Relaxed structures from a DFT study of a free-standing 1.03 nm diameter [010] nanowire of PtSi (Pnma); 20 atoms per repeat

They can include metastable forms, forms that only their symmetry keeps from distorting, and reference structures, such as a clean host or a free molecule. Many lattices were held, and may come from another functional.

A wire (10 Pt and 10 Si atoms), relaxed in PBEsol:
20
Lattice="3.6133 0 0 0 21.3 0 0 -10.65 18.4463" pbc="T F F"
Si 0.921 3.038 5.297
Pt 2.688 4.9 5.59
Pt 2.731 2.038 6.369
Pt 2.688 7.634 6.572
Si 0.886 6.066 6.652
Si 2.731 3.873 7.783
Si 2.72 9.606 7.985
Pt 0.918 2.094 8.588
Pt 0.869 7.639 8.611
Pt 0.931 4.9 8.901
Pt 0.917 10.331 9.265
Si 2.724 1.194 9.808
Si 2.678 6.81 9.842
Si 0.919 3.11 10.778
Si 0.837 8.706 10.956
Pt 2.735 4.875 11.122
Pt 2.725 2.203 11.994
Pt 2.632 7.6 12.051
Si 0.915 5.771 12.789
Si 2.725 4.112 13.51

A wire (10 Pt and 10 Si atoms), relaxed in PBEsol:
20
Lattice="3.6133 0 0 0 21.3 0 0 -10.65 18.4463" pbc="T F F"
Si 0.903 3.021 5.302
Pt 2.71 4.882 5.586
Pt 2.71 2.026 6.38
Si 0.903 6.05 6.647
Pt 2.71 7.616 6.562
Si 2.71 3.866 7.786
Si 2.71 9.593 7.976
Pt 0.903 2.089 8.604
Pt 0.903 7.635 8.601
Pt 0.903 4.895 8.899
Pt 0.903 10.335 9.249
Si 2.71 1.199 9.83
Si 2.71 6.814 9.836
Si 0.903 3.117 10.789
Si 0.903 8.712 10.941
Pt 2.71 4.883 11.12
Pt 2.71 2.221 12.012
Pt 2.71 7.611 12.041
Si 0.903 5.795 12.786
Si 2.71 4.139 13.515

A wire (10 Pt and 10 Si atoms), relaxed in r2SCAN:
20
Lattice="3.6133 0 0 0 21.3 0 0 -10.65 18.4463" pbc="T F F"
Si 0.903 2.99 5.233
Pt 2.71 4.917 5.566
Pt 2.71 2.031 6.34
Si 0.903 6.07 6.635
Pt 2.71 7.653 6.552
Si 2.71 3.863 7.74
Si 2.71 9.633 7.944
Pt 0.903 2.039 8.638
Pt 0.903 7.609 8.627
Pt 0.903 4.854 8.876
Pt 0.903 10.333 9.235
Si 2.71 1.17 9.861
Si 2.71 6.809 9.866
Si 0.903 3.109 10.798
Si 0.903 8.726 10.949
Pt 2.71 4.883 11.137
Pt 2.71 2.22 12.027
Pt 2.71 7.646 12.053
Si 0.903 5.774 12.85
Si 2.71 4.172 13.536
